Relaxed structures from a DFT study of BuNH2 adsorbed on amorphous SiO2 with 4.1 F per nm²

They can include metastable forms and reference structures, such as a clean host or a free molecule. Learned potentials proposed many of the starting structures, and made any amorphous part.

A slab (C4F6H17NO54Si29), relaxed in r2SCAN+rVV10 with the first 34 atoms held:
111
Lattice="12.0481 0 0 -0.1842 12.0409 0 0 0 31" pbc="T T F"
H 6.495 8.504 5
H 1.397 2.37 5.221
H 5.891 4.253 5.189
H 11.44 11.547 5.236
O 0.269 11.591 5.618
O 0.771 2.226 5.933
O 8.161 3.645 6.092
H 10.633 4.226 6.212
Si 6.606 3.958 6.436
Si 6.571 8.685 6.449
Si 0.771 0.764 6.654
O 7.192 10.182 6.744
H 2.94 4.14 6.884
Si 9.444 3.98 7.027
O 5.941 2.668 7.147
O 7.549 7.546 7.092
O 5.076 8.57 7.086
O 2.237 0.405 7.21
O 6.488 5.182 7.481
O 9.145 0.083 7.704
O 11.695 0.874 7.784
O 9.067 5.368 7.81
O 3.884 10.753 7.875
O 9.703 2.679 7.951
Si 7.654 6.183 7.968
Si 7.948 10.878 8
Si 3.326 0.06 8.346
Si 10.2 1.178 8.301
Si 4.285 9.267 8.312
O 8.806 9.659 8.647
O 2.967 8.441 8.835
O 6.863 11.426 9.101
O 5.329 9.28 9.562
O 2.308 11.819 9.685
Si 3.032 4.33 8.308
O 3.16 5.93 8.383
Si 5.338 2.514 8.642
O 4.471 1.156 8.652
O 4.374 3.742 8.999
O 1.795 3.639 9.077
O 7.336 6.45 9.533
Si 2.922 6.99 9.555
O 6.532 2.613 9.73
O 10.317 1.132 9.915
Si 9.181 9.518 10.234
O 1.611 6.515 10.334
O 11.722 3.32 10.414
Si 1.295 3.331 10.594
O 4.209 7.05 10.577
O 10.633 10.085 10.608
O 9.004 3.256 10.664
O 9.039 7.992 10.722
Si 7.094 11.54 10.707
Si 10.434 2.474 10.844
Si 7.592 2.502 10.927
Si 5.019 8.424 10.931
Si 7.712 7.099 10.957
Si 1.964 0.297 11.111
O 7.924 0.924 11.098
O 1.932 1.914 11.114
O 8.109 10.365 11.093
O 0.272 11.873 11.398
O 6.452 7.963 11.531
O 1.765 4.444 11.633
O 5.818 11.404 11.704
Si 11.209 10.843 11.921
Si 1.496 6.104 11.953
O 4.065 9.228 11.965
O 8.082 5.987 12.065
O 2.741 11.617 12.206
O 1.474 7.782 12.3
O 10.645 2.118 12.398
O 7.016 2.977 12.371
H 3.759 5.379 12.484
O 10.062 11.622 12.765
O 0.145 5.783 12.874
O 11.843 9.768 12.92
N 3.115 6.003 12.969
H 3.546 6.925 12.975
Si 3.351 10.315 12.958
Si 5.854 11.516 13.341
Si 0.931 8.758 13.428
Si 10.122 1.033 13.457
Si 8.674 5.805 13.543
F 9.123 4.303 13.717
O 6.083 1.002 13.829
Si 7.212 2.15 13.759
O 8.635 1.423 13.935
O 9.942 6.731 13.872
O 2.231 9.62 13.898
F 7.12 10.749 13.873
O 4.53 10.836 13.932
Si 11.516 6.461 14.167
H 2.53 4.534 14.344
C 2.97 5.532 14.381
H 5.018 4.9 14.591
F 7.534 6.096 14.582
O 0.233 7.834 14.58
F 11.048 1.077 14.725
F 6.936 3.142 14.943
H 2.261 6.198 14.876
C 4.302 5.55 15.105
H 4.719 6.564 15.065
F 11.621 5.481 15.395
H 3.813 4.082 16.596
C 4.168 5.117 16.561
H 6.258 4.633 16.864
H 3.396 5.724 17.045
C 5.48 5.245 17.322
H 5.829 6.279 17.323
H 5.364 4.928 18.359

A slab (C4F6H17NO54Si29), relaxed in r2SCAN+rVV10 with the first 34 atoms held:
111
Lattice="12.0481 0 0 -0.1842 12.0409 0 0 0 31" pbc="T T F"
H 6.495 8.504 5
H 1.397 2.37 5.221
H 5.891 4.253 5.189
H 11.44 11.547 5.236
O 0.269 11.591 5.618
O 0.771 2.226 5.933
O 8.161 3.645 6.092
H 10.633 4.226 6.212
Si 6.606 3.958 6.436
Si 6.571 8.685 6.449
Si 0.771 0.764 6.654
O 7.192 10.182 6.744
H 2.94 4.14 6.884
Si 9.444 3.98 7.027
O 5.941 2.668 7.147
O 7.549 7.546 7.092
O 5.076 8.57 7.086
O 2.237 0.405 7.21
O 6.488 5.182 7.481
O 9.145 0.083 7.704
O 11.695 0.874 7.784
O 9.067 5.368 7.81
O 3.884 10.753 7.875
O 9.703 2.679 7.951
Si 7.654 6.183 7.968
Si 7.948 10.878 8
Si 3.326 0.06 8.346
Si 10.2 1.178 8.301
Si 4.285 9.267 8.312
O 8.806 9.659 8.647
O 2.967 8.441 8.835
O 6.863 11.426 9.101
O 5.329 9.28 9.562
O 2.308 11.819 9.685
Si 2.989 4.285 8.336
O 3.003 5.883 8.472
O 4.477 1.157 8.659
Si 5.356 2.516 8.658
O 4.36 3.731 8.991
O 1.771 3.595 9.16
O 7.313 6.462 9.52
Si 2.849 7.022 9.574
O 6.549 2.638 9.758
O 10.311 1.058 9.897
Si 9.192 9.498 10.223
O 1.407 6.797 10.288
O 10.672 10.027 10.501
O 11.735 3.18 10.635
O 4.13 7.037 10.584
Si 1.296 3.288 10.688
O 9.007 7.982 10.745
Si 7.098 11.506 10.706
O 9.062 3.157 10.774
Si 4.973 8.398 10.92
Si 10.438 2.269 10.985
Si 7.606 2.472 10.973
Si 7.669 7.095 10.953
Si 2.012 0.294 11.134
O 7.896 0.887 11.104
O 8.156 10.372 11.102
O 2.02 1.924 11.22
O 0.323 11.84 11.327
O 6.409 7.958 11.524
O 1.702 4.57 11.638
Si 1.182 6.109 11.742
O 5.831 11.331 11.713
Si 11.423 10.638 11.798
O 4.005 9.25 11.892
O 7.992 5.943 12.034
O 11.709 6.107 12.343
O 0.275 9.38 12.313
O 2.742 11.602 12.26
O 10.614 1.679 12.437
O 7.044 2.901 12.437
O 1.927 7.174 12.735
O 10.407 11.236 12.902
Si 3.36 10.279 12.964
Si 1.149 8.487 13.337
Si 5.872 11.438 13.342
Si 8.515 5.73 13.528
Si 10.246 0.637 13.691
F 9.106 4.279 13.676
Si 7.325 2.038 13.793
O 6.174 0.896 13.874
O 8.727 1.286 13.938
Si 11.302 6.507 13.873
O 9.708 6.748 13.923
O 2.287 9.486 13.897
F 7.11 10.592 13.865
O 4.545 10.773 13.942
O 0.061 7.832 14.369
F 7.347 5.929 14.55
F 11.416 1.167 14.653
F 11.675 5.329 14.845
H 10.776 9.873 14.895
F 7.088 2.992 15.018
H 8.696 11.024 14.964
N 9.549 11.507 15.239
H 8.794 8.491 15.519
C 10.527 10.511 15.74
H 9.469 0.092 15.997
H 11.426 11.054 16.032
C 8.697 8.92 16.522
H 7.86 9.625 16.473
C 9.987 9.658 16.876
H 10.763 8.929 17.128
H 7.428 7.317 17.251
H 9.149 7.061 17.536
C 8.36 7.817 17.515
H 9.836 10.268 17.775
H 8.257 8.215 18.527

A slab (C4F6H17NO54Si29), relaxed in r2SCAN+rVV10 with the first 34 atoms held:
111
Lattice="12.0481 0 0 -0.1842 12.0409 0 0 0 31" pbc="T T F"
H 6.495 8.504 5
H 1.397 2.37 5.221
H 5.891 4.253 5.189
H 11.44 11.547 5.236
O 0.269 11.591 5.618
O 0.771 2.226 5.933
O 8.161 3.645 6.092
H 10.633 4.226 6.212
Si 6.606 3.958 6.436
Si 6.571 8.685 6.449
Si 0.771 0.764 6.654
O 7.192 10.182 6.744
H 2.94 4.14 6.884
Si 9.444 3.98 7.027
O 5.941 2.668 7.147
O 7.549 7.546 7.092
O 5.076 8.57 7.086
O 2.237 0.405 7.21
O 6.488 5.182 7.481
O 9.145 0.083 7.704
O 11.695 0.874 7.784
O 9.067 5.368 7.81
O 3.884 10.753 7.875
O 9.703 2.679 7.951
Si 7.654 6.183 7.968
Si 7.948 10.878 8
Si 3.326 0.06 8.346
Si 10.2 1.178 8.301
Si 4.285 9.267 8.312
O 8.806 9.659 8.647
O 2.967 8.441 8.835
O 6.863 11.426 9.101
O 5.329 9.28 9.562
O 2.308 11.819 9.685
Si 2.987 4.287 8.337
O 2.999 5.885 8.476
O 4.477 1.157 8.659
Si 5.356 2.517 8.658
O 4.357 3.732 8.99
O 1.768 3.599 9.162
O 7.314 6.465 9.52
Si 2.848 7.023 9.578
O 6.545 2.642 9.764
O 10.309 1.054 9.896
Si 9.194 9.5 10.223
O 1.407 6.802 10.295
O 10.675 10.032 10.495
O 11.735 3.173 10.639
O 4.13 7.038 10.586
Si 1.295 3.29 10.69
O 9.009 7.985 10.746
Si 7.098 11.504 10.706
O 9.063 3.155 10.771
Si 4.973 8.399 10.921
Si 10.435 2.263 10.985
Si 7.606 2.472 10.975
Si 7.67 7.097 10.952
Si 2.016 0.301 11.133
O 7.892 0.887 11.102
O 8.163 10.376 11.103
O 2.029 1.93 11.22
O 0.323 11.856 11.317
O 6.41 7.961 11.524
O 1.69 4.572 11.643
Si 1.173 6.111 11.748
O 5.836 11.322 11.717
Si 11.438 10.641 11.785
O 4.002 9.251 11.891
O 7.993 5.942 12.03
O 11.697 6.12 12.343
O 0.314 9.388 12.27
O 2.741 11.606 12.261
O 10.602 1.667 12.435
O 7.058 2.896 12.445
O 1.922 7.168 12.747
O 10.438 11.223 12.912
Si 3.361 10.282 12.964
Si 1.151 8.496 13.324
Si 5.877 11.431 13.348
Si 8.514 5.727 13.525
Si 10.252 0.626 13.692
F 9.129 4.284 13.664
Si 7.334 2.022 13.796
O 6.17 0.893 13.873
O 8.724 1.245 13.94
Si 11.285 6.537 13.869
O 9.69 6.763 13.929
O 2.287 9.491 13.899
F 7.115 10.59 13.876
O 4.547 10.769 13.943
O 0.034 7.876 14.343
F 7.338 5.895 14.542
F 11.405 1.186 14.656
H 8.945 10.765 14.847
F 11.676 5.376 14.855
F 7.115 2.974 15.026
H 11.413 10.424 15.138
N 9.596 11.45 15.226
C 10.712 10.747 15.909
H 9.066 11.983 15.91
H 9.802 8.813 16.041
H 11.227 11.48 16.529
C 10.246 9.552 16.719
H 0.175 8.721 16.821
H 10.654 6.871 17.423
H 9.453 9.858 17.413
C 11.387 8.909 17.5
C 10.97 7.606 18.167
H 11.75 9.616 18.252
H 11.791 7.169 18.736
H 10.133 7.763 18.852

A slab (C4F6H17NO54Si29), relaxed in r2SCAN+rVV10 with the first 34 atoms held:
111
Lattice="12.0481 0 0 -0.1842 12.0409 0 0 0 31" pbc="T T F"
H 6.495 8.504 5
H 1.397 2.37 5.221
H 5.891 4.253 5.189
H 11.44 11.547 5.236
O 0.269 11.591 5.618
O 0.771 2.226 5.933
O 8.161 3.645 6.092
H 10.633 4.226 6.212
Si 6.606 3.958 6.436
Si 6.571 8.685 6.449
Si 0.771 0.764 6.654
O 7.192 10.182 6.744
H 2.94 4.14 6.884
Si 9.444 3.98 7.027
O 5.941 2.668 7.147
O 7.549 7.546 7.092
O 5.076 8.57 7.086
O 2.237 0.405 7.21
O 6.488 5.182 7.481
O 9.145 0.083 7.704
O 11.695 0.874 7.784
O 9.067 5.368 7.81
O 3.884 10.753 7.875
O 9.703 2.679 7.951
Si 7.654 6.183 7.968
Si 7.948 10.878 8
Si 3.326 0.06 8.346
Si 10.2 1.178 8.301
Si 4.285 9.267 8.312
O 8.806 9.659 8.647
O 2.967 8.441 8.835
O 6.863 11.426 9.101
O 5.329 9.28 9.562
O 2.308 11.819 9.685
Si 3.015 4.301 8.326
O 3.028 5.895 8.462
O 4.471 1.162 8.659
Si 5.357 2.514 8.66
O 4.377 3.742 8.992
O 1.794 3.606 9.134
O 7.327 6.445 9.526
Si 2.859 7.025 9.573
O 6.533 2.619 9.782
O 10.344 1.103 9.903
Si 9.19 9.48 10.219
O 1.404 6.792 10.262
O 11.725 3.293 10.535
O 10.666 10.037 10.489
Si 1.294 3.323 10.649
O 4.134 7.038 10.586
O 9.032 7.961 10.733
Si 7.108 11.491 10.708
O 9.038 3.188 10.756
Si 10.453 2.378 10.906
Si 4.978 8.397 10.935
Si 7.607 2.443 10.977
Si 7.675 7.096 10.956
Si 1.999 0.299 11.129
O 7.956 0.87 11.059
O 8.161 10.354 11.099
O 1.954 1.932 11.188
O 0.312 11.833 11.346
O 6.444 8.006 11.483
O 1.697 4.583 11.62
Si 1.169 6.124 11.723
O 5.858 11.352 11.734
O 3.98 9.291 11.84
Si 11.402 10.631 11.796
O 7.973 5.955 12.06
O 11.706 6.111 12.338
O 0.216 9.379 12.344
O 2.735 11.633 12.264
O 10.726 1.854 12.4
O 7.089 2.809 12.473
H 4.178 5.201 12.45
O 1.91 7.206 12.699
Si 3.357 10.291 12.945
O 10.355 11.279 12.868
H 3.514 2.942 13.018
Si 1.126 8.498 13.346
Si 5.906 11.368 13.374
Si 10.273 0.734 13.458
H 5.486 4.803 13.538
C 4.517 5.305 13.487
Si 8.554 5.692 13.525
F 9.191 4.248 13.568
Si 7.373 1.923 13.815
N 4.73 6.728 13.761
O 6.206 0.821 13.941
O 8.752 1.082 13.86
Si 11.314 6.495 13.883
O 9.722 6.724 13.938
H 3.832 7.169 13.921
O 2.276 9.497 13.87
F 7.123 10.5 13.861
O 4.542 10.744 13.934
C 3.447 3.092 14.102
H 1.288 2.882 14.151
H 2.537 5.039 14.286
H 2.157 1.368 14.431
C 3.53 4.586 14.402
O 0.077 7.812 14.385
H 4.32 2.59 14.531
C 2.172 2.443 14.623
F 7.433 5.77 14.612
H 5.264 6.834 14.616
F 11.156 0.875 14.749
F 11.711 5.294 14.817
F 7.271 2.885 15.045
H 3.813 4.745 15.449
H 2.065 2.586 15.701
